Relaxed structures: amorphous SiO2/HfO2 with an oxide layer of 50% Be and 50% Nd

Each slab has the added oxide between SiO2 below and HfO2 above. Learned potentials melted, quenched and relaxed it. DFT then relaxed only its middle, for up to 12 steps.

A slab (Be4Hf24Nd4O106Si24), relaxed in r2SCAN:
162
Lattice="10.5 0 0 0 10.5 0 0 0 30" pbc="T T F"
O 4.485 0.013 5.47
O 4.401 7.62 5.533
O 4.502 2.638 6.017
O 2.312 8.982 6.111
Si 3.951 9.093 6.069
O 3.802 5.15 6.212
Si 5.057 1.201 6.467
O 6.688 1.162 6.632
O 2.048 3.235 6.845
Si 4.222 6.594 6.814
Si 3.596 3.694 6.861
O 0.42 6.954 7.247
Si 1.615 8.083 7.32
O 8.996 0.065 7.519
O 10.227 4.294 7.47
O 4.698 9.013 7.533
O 5.656 6.439 7.556
O 8.428 6.353 7.746
O 2.917 7.122 7.728
Si 7.608 0.792 7.948
Si 0.862 3.185 7.945
O 4.47 0.941 7.985
Si 9.959 5.845 7.986
O 0.477 1.61 8.128
O 0.916 9.347 8.121
Si 10.395 0.1 8.382
O 4.059 3.789 8.408
Si 6.963 6.134 8.448
O 6.933 4.547 8.739
Si 5.059 10.08 8.681
O 8.03 2.126 8.82
O 6.671 10.283 8.847
O 1.39 3.783 9.372
Si 5.473 4.018 9.444
O 10.185 6.046 9.54
O 6.929 7.04 9.824
O 10.169 0.14 9.97
O 4.368 9.704 10.071
O 2.305 6.302 10.29
Si 7.915 2.378 10.391
Be 0.886 5.881 10.377
O 6.318 2.963 10.53
O 4.799 5.086 10.471
O 9.263 3.268 10.656
Si 0.416 3.449 10.743
O 8.65 8.833 10.857
Si 3.607 6.023 11.111
Si 7.414 7.857 11.139
Si 9.215 10.301 11.205
O 8.102 1.015 11.285
O 4.23 7.44 11.534
Si 4.694 8.96 11.477
O 1.067 2.308 11.617
O 0.486 4.872 11.569
O 6.282 8.881 11.686
O 7.81 6.855 12.354
O 3.281 5.253 12.533
O 10.111 10.155 12.534
O 3.952 9.794 12.646
Be 1.901 1.809 12.724
O 3.428 1.977 13.012
Be 10.4 4.992 12.95
O 5.806 1.131 13.377
Si 4.299 0.638 13.475
O 9.062 5.042 13.732
Nd 5.517 3.282 13.763
Si 7.796 6.117 13.785
O 1.247 1.146 13.998
O 0.983 5.005 14.044
Si 2.559 5.353 13.965
Si 0.31 10.304 13.967
O 6.381 5.434 14.106
O 1.156 8.971 14.392
O 2.806 6.824 14.687
O 3.394 4.246 14.813
O 3.864 0.464 15.04
O 9.651 0.038 15.068
O 8.314 7.03 15.064
O 7.786 2.103 15.33
Si 1.745 7.901 15.494
Si 8.355 0.698 15.829
Nd 2.483 2.223 15.843
Hf 10.022 5.206 15.76
O 0.527 6.934 15.934
O 7.256 9.983 15.942
O 5.578 3.416 16.137
Nd 4.763 5.76 16.143
Be 7.248 3.219 16.308
O 5.822 7.751 16.369
O 0.87 3.883 16.483
O 8.233 4.505 16.503
Hf 7.722 8.083 16.638
O 2.539 8.661 16.683
Nd 4.824 9.783 16.737
O 9.053 0.888 17.352
O 9.511 8.691 17.56
O 1.558 1.02 17.709
O 2.851 6.147 17.699
O 7.247 2.781 17.893
O 3.149 3.403 17.898
O 10.057 5.487 17.862
O 4.363 1.192 18.073
O 5.633 5.237 18.108
Hf 1.562 4.774 18.227
Hf 0.119 10.247 18.283
O 7.759 6.823 18.371
Hf 5.301 3.219 18.453
O 6.813 10.112 18.534
Hf 8.21 4.571 18.667
O 4.5 8.587 18.854
Hf 9.803 7.228 19.02
Hf 7.978 1.252 19.063
Hf 2.746 1.735 19.235
Hf 2.735 7.599 19.231
O 0.973 8.77 19.316
O 9.2 2.843 19.728
O 1.069 6.309 19.679
O 9.429 0.03 19.895
O 6.193 1.72 19.915
Hf 5.797 6.316 19.919
O 1.521 3.575 19.963
O 6.559 4.308 20.032
Hf 5.526 9.961 20.011
O 9.106 5.577 20.184
O 3.894 5.856 20.172
O 4.112 3.036 20.3
O 1.301 0.997 20.518
O 3.784 0.438 20.61
O 6.424 8.337 20.755
O 9.259 7.908 20.905
O 3.171 8.142 21.1
Hf 0.092 2.561 21.253
Hf 2.942 4.341 21.508
Hf 5.605 2.51 21.748
Hf 10.321 6.078 21.792
Hf 10.205 9.569 21.769
O 6.384 0.469 21.923
O 6.292 6.169 21.887
O 1.839 5.839 22.067
Hf 2.743 0.748 22.302
O 9.932 4.173 22.349
O 9.891 1.005 22.445
Hf 7.605 7.792 22.384
O 1.99 2.676 22.475
O 7.412 2.88 22.64
O 4.624 4.3 22.577
O 1.457 9.803 22.606
O 0.371 7.714 22.854
Hf 2.462 7.872 22.858
O 8.547 9.471 23.001
O 4.459 1.491 23.126
O 8.668 6.213 23.09
Hf 5.498 10.056 23.54
Hf 8.181 1.129 23.561
Hf 5.266 6.013 23.6
O 3.579 9.605 23.558
O 6.064 8.084 23.71
Hf 8.305 4.256 23.775
O 3.512 6.745 24.102
O 6.651 5.015 24.574
O 6.739 0.437 24.73
O 8.903 2.6 24.679

A slab (Be4Hf24Nd4O106Si24), relaxed in r2SCAN:
162
Lattice="10.5 0 0 0 10.5 0 0 0 28" pbc="T T F"
O 0.985 2.749 5.127
O 1.237 5.369 5.254
O 4.037 5.784 5.325
O 2.121 0.061 5.501
O 10.129 0.573 5.502
O 2.299 7.861 5.479
O 9.185 4.072 5.71
Si 1.067 1.28 5.836
Si 0.334 4.105 5.824
O 6.572 4.59 5.813
Si 2.515 6.272 5.802
O 8.583 8.67 5.806
O 7.373 2.01 5.889
O 6.233 7.219 5.873
Si 5.492 5.781 6.139
Si 7.741 3.559 6.341
O 6.373 9.893 6.346
Si 1.964 9.177 6.376
Si 9.562 9.841 6.414
Si 7.108 8.425 6.505
Si 7.122 0.737 6.904
O 0.416 9.106 6.926
O 8.574 0.166 7.431
O 1.441 1.63 7.405
O 0.587 4.054 7.425
O 2.531 6.176 7.419
O 5.068 5.57 7.699
O 2.905 9.26 7.702
O 7.752 3.458 7.996
O 3.155 3.699 7.97
Si 1.657 3.068 8.141
O 7.347 8.009 8.065
O 6.284 1.317 8.161
Si 3.575 5.255 8.254
Si 7.16 2.399 9.104
Si 2.653 9.622 9.263
Si 7.705 7.967 9.622
O 1.129 9.206 9.561
O 1.32 2.782 9.707
O 2.826 0.635 9.818
O 8.417 1.611 9.751
O 3.52 5.519 9.839
O 8.871 9.09 9.789
O 3.704 8.742 10.134
O 6.413 3.168 10.312
O 8.45 6.656 10.277
O 6.319 8.158 10.404
Si 10.316 9.264 10.478
Si 2.39 1.944 10.635
O 3.611 2.977 10.738
Si 5.096 9.056 10.982
O 5.541 0.053 11.128
O 10.208 0.196 11.187
Si 9.051 1.373 11.213
Si 3.57 4.546 11.158
O 0.082 7.911 11.393
Si 9.364 6.796 11.62
O 9.825 2.674 11.723
Si 6.069 3.472 11.902
O 4.989 4.717 11.91
O 2.257 4.948 12.005
O 10.086 5.472 12.095
O 1.808 1.784 12.165
Be 6.22 0.786 12.323
O 7.911 0.915 12.268
O 4.638 8.435 12.434
O 5.612 2.183 12.714
Hf 0.503 3.881 12.717
O 7.379 4.079 12.685
Nd 2.423 7.605 12.692
O 8.523 7.485 12.814
O 1.723 9.661 13.098
Si 1.708 0.717 13.5
Be 5.521 8.864 13.622
O 6.045 10.352 13.807
O 9.51 3.611 14.218
Si 7.925 4.042 14.2
O 0.355 1.082 14.312
O 3.058 1.085 14.333
O 6.074 7.682 14.443
Nd 8.502 0.952 14.546
O 1.536 4.292 14.49
O 3.629 6.352 14.462
Hf 7.964 7.349 14.643
O 1.16 6.864 14.671
O 7.733 5.448 14.937
Hf 4.692 0.431 15.145
Si 2.251 5.674 15.052
Be 4.727 7.292 15.21
O 3.997 9.008 15.234
O 7.254 3.018 15.281
O 8.367 9.248 15.391
Nd 0.427 8.725 16.193
Nd 0.169 3.33 16.408
O 2.656 5.08 16.542
O 9.191 1.603 16.643
O 4.998 1.813 16.631
Be 7.22 3.962 16.654
O 8.96 7.182 16.68
O 5.123 7.186 16.781
O 5.831 9.89 16.853
O 2.234 2.43 17.02
O 2.181 7.532 17.042
O 2.021 10.096 17.093
O 5.821 4.457 17.227
Hf 3.93 3.511 17.295
Hf 3.745 8.77 17.334
O 8.49 4.44 17.426
Hf 7.646 8.823 17.403
O 9.463 9.614 17.8
O 0.465 4.914 18.103
Hf 5.67 0.835 18.438
Hf 2.229 1.028 18.436
Hf 9.254 6.01 18.364
Hf 2.045 6.115 18.438
Hf 5.439 6.08 18.423
Hf 8.975 0.96 18.49
O 3.943 10.229 18.711
O 3.778 4.9 18.769
O 7.309 7.176 18.757
O 0.342 1.812 18.889
O 7.278 2.124 18.89
O 3.948 2.239 18.94
O 7.298 10.117 18.86
O 0.345 7.297 18.95
O 3.891 7.442 18.966
O 2.094 0.934 20.584
O 5.603 0.937 20.582
O 9.104 0.937 20.578
O 2.092 6.186 20.586
O 5.601 6.191 20.582
O 9.098 6.19 20.588
O 2.096 3.458 20.784
O 5.599 3.462 20.774
O 9.097 3.464 20.776
O 2.106 8.711 20.781
O 5.606 8.714 20.773
O 9.109 8.712 20.781
Hf 0.345 2.344 21.067
Hf 3.849 2.346 21.07
Hf 7.351 2.346 21.063
Hf 0.355 7.594 21.074
Hf 3.855 7.597 21.068
Hf 7.355 7.597 21.069
Hf 2.097 4.929 22.169
Hf 5.6 4.931 22.163
Hf 9.098 4.93 22.169
Hf 2.107 10.18 22.17
Hf 5.608 10.179 22.164
Hf 9.108 10.182 22.165
O 0.35 0.968 22.539
O 3.852 0.971 22.538
O 7.359 0.971 22.533
O 0.349 6.219 22.546
O 3.848 6.221 22.535
O 7.346 6.223 22.541
O 0.343 3.777 22.596
O 3.851 3.781 22.594
O 7.347 3.78 22.592
O 0.36 9.027 22.602
O 3.862 9.029 22.596
O 7.355 9.03 22.594

A slab (Be4Hf24Nd4O106Si24), relaxed in r2SCAN:
162
Lattice="10.5 0 0 0 10.5 0 0 0 28" pbc="T T F"
O 5.09 1.649 5.046
O 3.092 10.142 5.029
O 2.459 2.173 5.062
O 7.808 2.2 5.311
O 2.63 7.328 5.336
Si 3.602 1.123 5.532
O 10.441 2.784 5.626
O 6.095 4.151 5.573
O 2.141 4.635 5.72
O 9.418 0.23 5.79
Si 6.279 2.517 5.763
O 0.182 6.115 5.782
Si 3.26 8.761 5.879
Si 1.507 3.139 5.959
Si 9.194 1.832 6.088
Si 1.749 6.162 6.112
O 4.846 8.746 6.103
O 8.343 5.433 6.219
O 9.32 8.074 6.346
O 6.265 6.781 6.519
Si 6.777 5.261 6.563
O 7.219 9.412 6.641
Si 9.443 6.507 6.718
Si 8.832 9.543 6.742
Si 6.088 8.315 7.009
O 3.617 1.126 7.163
O 6.202 2.205 7.362
O 2.619 8.9 7.357
O 1.699 2.822 7.554
O 8.988 1.961 7.713
O 1.749 6.509 7.719
O 6.53 4.688 8.063
Si 3.077 2.262 8.19
O 9.324 9.931 8.241
O 4.138 3.494 8.29
O 9.465 6.393 8.349
Si 5.746 3.326 8.44
Si 2.61 7.685 8.431
O 5.972 8.357 8.641
O 3.969 6.852 8.745
Si 8.956 0.861 8.917
O 7.502 0.656 9.585
O 2.581 1.598 9.563
Si 5.125 7.486 9.686
O 2.074 8.303 9.837
O 6.183 2.849 9.946
Si 9.469 6.146 9.919
O 4.865 0.649 10.137
O 10.023 1.212 10.073
O 8.983 4.606 10.163
Si 6.324 1.291 10.508
O 5.934 6.379 10.51
O 0.391 6.304 10.7
O 8.434 7.104 10.748
Si 3.461 1.074 10.812
O 4.497 8.499 10.786
Si 2.928 8.688 11.166
O 2.723 10.274 11.541
Si 10.04 1.635 11.633
Si 7.112 6.616 11.604
Si 8.64 4.185 11.688
O 2.118 4.591 11.743
O 8.706 2.601 11.848
Be 2.258 3.106 11.892
O 6.58 0.863 12.03
O 3.488 2.179 11.952
Si 0.861 5.483 12.024
O 0.957 2.267 12.051
O 7.418 5.113 12.211
O 2.744 7.885 12.521
O 9.962 4.668 12.565
O 6.767 7.792 12.647
O 9.897 0.407 12.664
Nd 7.873 9.89 13.09
O 0.916 6.243 13.463
Be 1.802 7.552 13.74
Nd 1.615 0.81 13.895
O 0.788 8.79 14.095
Nd 4.765 8.191 14.226
O 3.304 2.28 14.629
O 6.205 2.823 14.702
Hf 10.257 4.926 14.729
O 6.413 10.123 14.823
O 0.625 3.235 14.886
O 2.792 7.08 14.934
O 3.468 10.04 15.044
Hf 5.06 1.306 15.08
O 8.309 4.767 15.102
Be 6.945 3.951 15.326
O 6.135 6.827 15.308
Si 10.28 8.52 15.303
O 9.416 7.129 15.356
O 9.186 9.735 15.392
Hf 7.601 6.398 16.411
Nd 2.449 3.221 16.466
O 0.896 5.311 16.523
O 1.232 0.919 16.562
O 0.882 8.428 16.628
O 6.51 4.595 16.726
O 6.272 1.201 16.791
Hf 2.491 6.71 16.796
Hf 7.769 10.338 16.811
O 3.83 1.305 16.881
O 7.11 8.441 17.084
Hf 2.807 10.079 17.087
O 3.721 5.26 17.194
O 3.845 8.173 17.211
O 8.774 1.666 17.454
Be 8.001 2.948 17.908
O 8.892 4.161 17.867
O 9.275 6.743 18.138
Hf 0.089 1.181 18.191
O 9.38 9.904 18.162
Hf 5.328 4.67 18.317
Hf 5.171 1.399 18.449
Hf 10.485 4.99 18.365
Hf 5.54 8.501 18.381
Hf 10.429 8.281 18.467
O 0.98 3.077 18.598
O 4.117 3.113 18.577
O 6.219 6.566 18.733
O 4.154 10.111 18.651
O 1.435 6.706 18.785
O 1.449 10.053 18.78
O 6.724 3.008 18.852
O 6.692 10.187 18.854
O 0.215 1.358 20.475
O 5.465 1.353 20.486
O 5.46 4.848 20.488
O 0.21 4.853 20.475
O 5.462 8.344 20.488
O 0.212 8.355 20.476
O 2.744 1.353 20.67
O 7.993 1.351 20.68
O 7.987 4.848 20.688
O 2.74 4.857 20.673
O 2.742 8.355 20.672
O 7.99 8.35 20.683
Hf 1.627 3.104 20.954
Hf 6.876 3.098 20.975
Hf 1.626 6.605 20.956
Hf 6.876 6.599 20.974
Hf 1.627 10.105 20.956
Hf 6.879 10.1 20.97
Hf 4.21 1.351 22.067
Hf 9.468 1.352 22.065
Hf 9.467 4.849 22.067
Hf 4.209 4.852 22.069
Hf 4.209 8.351 22.069
Hf 9.466 8.351 22.066
O 0.263 3.104 22.432
O 5.506 3.098 22.447
O 0.262 6.602 22.433
O 5.506 6.597 22.447
O 0.261 10.107 22.431
O 5.505 10.101 22.438
O 3.063 3.103 22.483
O 8.32 3.098 22.5
O 3.063 6.605 22.488
O 8.322 6.602 22.497
O 3.062 10.103 22.491
O 8.32 10.102 22.497

A slab (Be4Hf24Nd4O106Si24), relaxed in r2SCAN:
162
Lattice="10.5 0 0 0 10.5 0 0 0 29" pbc="T T F"
O 4.387 8.602 5.442
O 2.157 7.042 5.582
O 7.006 9.18 5.607
O 1.742 9.541 5.66
O 4.971 0.527 5.852
O 9.665 8.575 5.869
Si 2.89 8.423 6.017
Si 5.517 9.542 6.159
O 5.868 2.868 6.296
O 2.182 4.626 6.321
O 10.315 5.756 6.262
O 10.125 0.453 6.389
O 7.888 6.806 6.366
Si 8.16 8.385 6.441
O 8.047 4.34 6.466
Si 0.329 9.527 6.479
O 3.144 2.26 6.605
Si 1.388 6 6.559
Si 4.702 1.822 6.763
O 0.4 2.81 6.78
Si 8.85 5.644 6.93
Si 1.938 3.24 7.084
Si 7.188 3.207 7.188
O 8.286 2.009 7.344
Si 9.874 1.693 7.361
O 3.113 8.473 7.634
O 5.635 9.435 7.772
O 8.072 8.752 8.035
O 0.643 9.047 8.017
O 1.496 6.551 8.091
O 4.987 1.571 8.356
O 8.966 5.626 8.554
Si 1.843 8.073 8.558
O 1.97 3.516 8.669
O 6.578 3.609 8.658
O 10.328 1.296 8.846
Si 6.776 9.222 8.899
Si 5.505 2.7 9.502
O 6.471 7.804 9.75
O 10.087 3.917 9.991
O 7.125 10.32 9.951
Si 9.216 5.255 10.065
O 1.941 8.142 10.139
Si 1.252 3.607 10.178
O 4.585 3.695 10.289
Si 10.382 1.133 10.432
Si 6.452 6.485 10.599
O 7.618 5.39 10.66
O 0.244 10.107 10.736
O 6.382 2.056 10.796
O 1.08 2.117 10.898
O 10.001 6.282 11.012
O 8.93 1.447 11.07
Si 7.426 0.847 11.183
O 1.783 4.553 11.326
Si 1.29 9.055 11.314
O 5.274 6.313 11.583
O 2.579 9.716 11.995
O 0.429 8.193 12.387
Nd 5.524 3.865 12.451
Si 10.174 6.761 12.547
O 7.189 0.194 12.597
O 3.683 2.871 12.959
O 8.693 6.759 13.194
Nd 1.788 3.782 13.526
Si 2.633 10.251 13.549
O 0.624 6.117 13.716
Nd 4.988 7.689 13.657
O 4.138 0.22 13.843
O 1.533 0.899 13.777
O 6.421 5.838 13.945
Be 4.234 1.815 14.025
O 5.852 2.198 14.063
O 2.412 8.836 14.38
Si 7.943 5.955 14.467
Hf 6.824 0.607 14.61
O 8.591 4.462 14.667
O 6.22 9.159 14.764
O 10.013 9.275 14.83
Hf 0.85 7.784 15.055
Be 1.462 1.471 15.213
O 3.475 4.834 15.198
O 8.77 1.17 15.295
O 3.133 2.169 15.36
O 0.622 2.812 15.471
O 8.264 6.814 15.801
O 4.607 7.344 15.758
Si 9.784 10.456 15.896
Hf 9.17 3.231 16.109
Si 3.711 3.51 16.106
O 2.112 6.755 16.124
Be 3.601 6.192 16.224
O 0.775 0.525 16.346
O 5.908 0.602 16.425
O 5.199 3.362 16.611
Hf 5.167 9.138 16.585
O 0.205 7.919 17.193
O 8.971 9.824 17.154
O 7.704 2.994 17.418
O 2.789 3.596 17.466
O 10.33 4.152 17.477
Hf 8.585 7.746 17.542
O 3.362 8.984 17.602
O 6.634 8.533 17.711
Hf 1.153 2.386 17.795
O 3.659 6.049 17.948
Hf 5.894 2.245 18.087
Hf 2.015 7.367 18.088
O 9.836 1.741 18.163
Be 8.482 2.33 18.743
O 4.964 0.546 18.762
O 1.938 0.872 18.844
O 8.892 6.295 18.772
O 7.45 1.148 19.097
Nd 10.318 10.184 19.112
Hf 3.18 4.586 19.256
O 1.445 5.924 19.327
Hf 10.08 4.884 19.355
Hf 6.684 9.823 19.393
Hf 3.343 10.036 19.357
O 4.831 3.358 19.523
O 8.455 8.823 19.642
O 1.448 3.404 19.651
O 1.668 8.726 19.674
O 8.745 3.431 19.82
O 4.976 8.774 19.876
O 3.257 4.655 21.434
O 6.759 4.652 21.433
O 10.257 4.655 21.432
O 3.264 9.901 21.429
O 6.759 9.904 21.431
O 10.265 9.906 21.428
O 3.26 2.127 21.62
O 6.756 2.127 21.624
O 10.258 2.129 21.626
O 3.258 7.376 21.63
O 6.762 7.374 21.621
O 10.255 7.378 21.627
Hf 1.509 3.245 21.912
Hf 5.007 3.246 21.915
Hf 8.507 3.244 21.915
Hf 1.508 8.492 21.912
Hf 5.011 8.492 21.913
Hf 8.508 8.494 21.912
Hf 3.261 0.657 23.011
Hf 6.757 0.659 23.015
Hf 10.26 0.657 23.013
Hf 3.255 5.906 23.02
Hf 6.758 5.908 23.017
Hf 10.253 5.907 23.018
O 1.512 1.803 23.436
O 5.006 1.807 23.442
O 8.506 1.807 23.442
O 1.506 4.611 23.388
O 5.005 4.614 23.389
O 8.506 4.614 23.388
O 1.502 7.053 23.442
O 5.011 7.055 23.44
O 8.504 7.059 23.447
O 1.513 9.861 23.384
O 5.012 9.864 23.386
O 8.512 9.867 23.38

A slab (Be4Hf24Nd4O106Si24), relaxed in r2SCAN:
162
Lattice="10.5 0 0 0 10.5 0 0 0 28" pbc="T T F"
O 1.002 2.716 5.019
O 2.278 7.878 5.041
O 2.104 0.169 5.082
O 9.487 4.816 5.136
O 1.642 5.239 5.148
O 3.65 2.209 5.284
O 10.461 9.365 5.344
Si 2.14 1.703 5.634
Si 0.465 4.179 5.561
Si 1.547 9.244 5.623
O 4.192 6.049 5.726
Si 2.596 6.413 5.746
O 9.032 7.354 5.727
O 7.857 9.764 5.69
O 6.905 5.936 5.784
O 5.622 3.816 5.883
Si 8.516 5.862 5.997
O 6.033 1.217 6.056
Si 4.952 2.414 6.232
Si 9.152 8.893 6.155
Si 5.515 5.344 6.399
Si 6.982 0.121 6.758
O 0.287 3.91 7.151
O 1.738 9.137 7.226
O 2.01 1.713 7.27
O 2.138 6.531 7.301
O 8.753 5.523 7.561
O 6.092 9.52 7.588
O 8.085 0.843 7.742
O 4.447 2.524 7.782
O 9.304 9.105 7.791
O 5.449 5.414 8.035
O 3.814 0.083 8.15
Si 2.284 7.912 8.123
Si 3.244 1.565 8.312
Si 9.769 4.477 8.252
O 3.886 8.082 8.372
Si 4.805 9.402 8.559
O 8.976 3.212 8.817
Si 8.788 10.279 8.782
O 1.444 7.901 9.467
Be 9.673 2.172 9.597
O 0.183 4.985 9.572
Si 5.489 5.052 9.619
O 9.765 0.637 9.735
O 2.776 2.198 9.718
O 7.782 9.604 9.847
O 6.26 3.648 10.022
O 3.932 4.723 10.001
O 5.168 9.62 10.093
O 6.044 6.331 10.518
Si 3.309 3.4 10.683
O 0.041 2.594 10.812
Si 6.557 9.948 10.825
Si 0.451 4.167 10.936
Si 1.513 8.316 11.029
O 6.535 1.052 11.169
O 1.269 9.903 11.229
Si 6.063 2.64 11.323
O 1.998 3.973 11.488
O 3.039 7.987 11.519
O 4.43 2.678 11.61
O 0.428 7.47 11.822
Si 6.31 7.123 11.949
O 6.637 8.743 11.927
Hf 0.107 0.773 11.977
O 10.034 4.706 12.19
O 6.804 3.278 12.564
O 7.466 6.414 12.824
O 5 6.917 12.902
Si 3.447 7.473 12.993
O 1.686 1.365 13.136
O 9.661 9.871 13.16
O 9.568 2.144 13.309
O 2.616 6.141 13.348
Si 9.773 3.717 13.49
Nd 9.626 7.04 13.473
Be 1.981 2.813 13.562
O 3.209 8.625 14.093
O 0.804 3.705 14.207
Nd 6.434 4.628 14.201
O 3.204 3.297 14.333
O 8.77 4.46 14.496
Nd 2.919 0.206 14.72
O 7.678 0.374 14.677
Si 9.012 10.03 14.653
Hf 2.461 5.031 14.904
O 0.527 6.198 15.185
Be 6.46 1.056 15.255
O 6.042 2.609 15.409
O 9.013 8.51 15.352
O 5.111 0.137 15.479
O 4.369 5.671 15.598
O 10.146 0.072 15.756
Nd 10.394 2.366 16.156
O 1.928 1.372 16.603
Be 9.915 9.167 16.648
O 1.729 4.722 16.895
O 6.733 4.739 16.968
Hf 0.118 6.071 17.066
O 6.863 0.99 17.151
O 0.639 8.149 17.184
O 6.092 8.055 17.187
Hf 5.718 2.794 17.326
Hf 5.18 6.152 17.299
Hf 5.302 10.017 17.315
O 9.567 4.329 17.415
O 3.383 9.506 17.599
O 4.423 4.229 18.046
O 8.898 9.503 17.973
O 4.426 1.358 18.088
O 8.902 6.63 18.136
O 9.716 1.765 18.198
O 3.566 6.689 18.317
Hf 2.455 1.062 18.444
Hf 8.006 4.754 18.53
Hf 2.118 8.202 18.51
Hf 8.173 0.841 18.649
Hf 7.613 8.083 18.589
Hf 2.615 4.707 18.664
O 7.006 2.896 18.974
O 1.194 6.278 19.047
O 1.774 2.883 19.082
O 6.548 6.28 19.117
O 6.519 9.818 19.136
O 1.375 9.962 19.173
O 7.841 1.111 20.739
O 7.844 4.618 20.741
O 7.842 8.11 20.745
O 2.594 1.115 20.751
O 2.597 4.613 20.757
O 2.594 8.108 20.751
O 0.069 1.114 20.941
O 5.314 1.104 20.939
O 0.07 4.61 20.945
O 5.319 4.607 20.948
O 0.069 8.112 20.939
O 5.317 8.104 20.945
Hf 1.187 2.862 21.239
Hf 6.43 2.856 21.223
Hf 1.188 6.361 21.236
Hf 6.436 6.357 21.233
Hf 1.185 9.861 21.23
Hf 6.431 9.856 21.228
Hf 3.85 1.103 22.336
Hf 9.097 1.111 22.325
Hf 3.853 4.604 22.341
Hf 9.097 4.61 22.328
Hf 3.849 8.102 22.336
Hf 9.1 8.111 22.328
O 2.558 2.855 22.714
O 7.805 2.863 22.69
O 2.558 6.363 22.713
O 7.807 6.362 22.707
O 2.558 9.86 22.702
O 7.806 9.867 22.697
O 5.001 2.85 22.758
O 10.245 2.859 22.76
O 5.001 6.352 22.763
O 10.247 6.363 22.754
O 5.001 9.853 22.761
O 10.247 9.861 22.753

A slab (Be4Hf24Nd4O106Si24), relaxed in r2SCAN:
162
Lattice="10.5 0 0 0 10.5 0 0 0 28" pbc="T T F"
O 3.56 4.599 5.048
O 1.228 3.155 5.25
O 6.222 5.467 5.302
O 5.62 2.829 5.374
O 1.014 5.761 5.4
O 0.452 0.403 5.645
Si 5.069 4.354 5.694
Si 2.032 4.522 5.699
O 8.871 6.285 5.715
O 6.392 0.08 5.759
O 6.923 8.059 5.823
O 0.21 8.219 5.905
Si 7.275 6.494 6.057
Si 0.953 1.858 6.211
Si 10.4 6.647 6.202
Si 6.131 1.59 6.326
Si 7.186 9.444 6.638
Si 10.399 9.663 6.578
O 8.786 9.761 6.748
O 2.431 1.623 6.821
O 7.603 1.926 6.885
O 10.278 2.245 7.266
O 4.848 4.446 7.301
O 2.263 4.556 7.311
O 5.017 1.381 7.479
O 8.531 4.134 7.641
O 7.056 6.276 7.648
Si 8.781 2.547 7.773
O 0.083 6.417 7.812
Si 3.51 1.493 8.013
O 0.661 9.747 8.023
O 6.623 9.384 8.173
Si 3.548 4.322 8.27
Si 7.683 5.137 8.579
O 3.064 0.186 8.822
O 3.448 2.837 8.918
O 8.422 2.05 9.238
Si 1.547 10.308 9.29
Si 10.271 6.271 9.401
O 6.526 4.55 9.578
O 3.437 5.2 9.623
O 8.72 5.74 9.645
O 0.988 1.205 9.823
Si 6.481 9.33 9.773
O 10.152 7.8 9.942
O 4.953 9.042 10.192
O 0.525 5.305 10.413
O 7.57 8.316 10.407
O 2.116 9.248 10.437
O 6.934 0.218 10.553
Si 7.717 1.637 10.598
Be 1.57 1.943 11.039
Si 9.092 8.35 11.018
Si 3.615 9.57 11.046
Si 6.287 4.159 11.137
Si 3.174 4.629 11.147
O 6.492 2.533 11.16
O 9.636 9.838 11.32
O 2.326 3.275 11.463
O 3.891 0.563 11.589
O 8.935 1.821 11.632
O 4.76 4.367 11.688
O 2.643 5.864 12.057
Si 9.937 0.643 12.229
O 0.939 1.235 12.302
O 7.227 4.748 12.305
Nd 9.711 5.015 12.319
O 9.046 7.396 12.333
O 3.833 8.694 12.428
Nd 5.614 0.27 13.073
O 9.307 0.43 13.678
Si 2.466 5.878 13.68
Be 8.281 7.614 13.667
O 10.408 3.432 13.866
Nd 2.25 2.39 14.011
O 0.853 6.032 13.973
Si 3.245 8.697 13.961
O 7.555 8.915 14.027
O 1.737 9.197 14.132
O 4.618 1.922 14.246
O 3.199 4.514 14.173
Nd 5.616 4.083 14.253
O 3.359 7.092 14.33
O 7.478 2.617 14.599
O 8.683 6.536 14.706
O 4.279 9.717 14.723
Hf 9.479 2.063 14.869
Be 10.239 6.729 14.865
O 0.758 1.159 15.263
O 6.565 0.272 15.549
Si 7.64 9.532 15.529
Be 6.748 1.795 15.635
Hf 0.734 9.73 15.819
O 5.917 5.751 16.01
O 0.173 7.675 15.973
O 9.058 10.139 16.129
Hf 4.259 0.738 16.387
O 2.97 2.311 16.498
O 7.052 8.348 16.492
O 5.768 2.395 16.602
O 2.549 10.18 16.658
O 2.635 5.056 16.813
Hf 7.818 6.295 16.848
O 9.372 2.292 16.871
O 2.727 7.56 16.862
O 9.655 5.416 16.992
Hf 4.266 6.191 17.149
Hf 1.028 6.253 17.311
O 7.542 4.565 17.903
O 0.55 9.818 17.937
O 4.694 9.944 17.899
Hf 9.533 0.578 18.234
Hf 2.725 3.415 18.173
Hf 9.548 3.705 18.332
O 4.529 4.598 18.326
Hf 2.636 8.907 18.292
Hf 6.11 3.22 18.394
Hf 6.388 8.9 18.441
O 0.929 4.512 18.498
O 7.818 10.135 18.617
O 7.573 7.183 18.653
O 4.465 7.47 18.72
O 0.501 2.013 18.825
O 4.303 2.117 18.818
O 1.143 7.407 18.845
O 7.937 2.224 18.882
O 2.605 8.609 20.446
O 6.099 8.612 20.446
O 2.589 3.359 20.453
O 6.092 3.363 20.45
O 9.583 3.366 20.454
O 9.591 8.613 20.453
O 2.594 0.833 20.642
O 6.098 0.837 20.641
O 9.596 0.836 20.645
O 2.597 6.081 20.646
O 6.098 6.084 20.648
O 9.597 6.087 20.656
Hf 0.845 1.949 20.935
Hf 4.346 1.951 20.931
Hf 7.846 1.955 20.933
Hf 0.85 7.197 20.936
Hf 4.349 7.2 20.932
Hf 7.846 7.203 20.938
Hf 2.595 4.613 22.038
Hf 6.094 4.614 22.038
Hf 9.593 4.614 22.043
Hf 2.6 9.862 22.031
Hf 6.098 9.865 22.03
Hf 9.597 9.866 22.036
O 0.839 3.317 22.409
O 4.344 3.32 22.405
O 7.838 3.321 22.411
O 0.854 8.568 22.403
O 4.353 8.57 22.404
O 7.843 8.572 22.41
O 0.847 0.509 22.462
O 4.347 0.512 22.456
O 7.849 0.515 22.459
O 0.849 5.759 22.468
O 4.343 5.763 22.464
O 7.844 5.764 22.468
